Relaxed crystal structures

Hf2TaC3 (C2/m), relaxed in r2SCAN:
{"group": "C2/m", "cell": {"a": 5.597, "b": 9.697, "c": 5.606, "beta": 109.42}, "sites": [["Ta", "4g", 0, 0.1666, 0], ["Hf", "2b", 0, 0.5, 0], ["Hf", "2c", 0, 0, 0.5], ["Hf", "4h", 0, 0.334, 0.5], ["C", "4i", 0.2426, 0, 0.2424], ["C", "8j", 0.2504, 0.331, 0.2434]]}
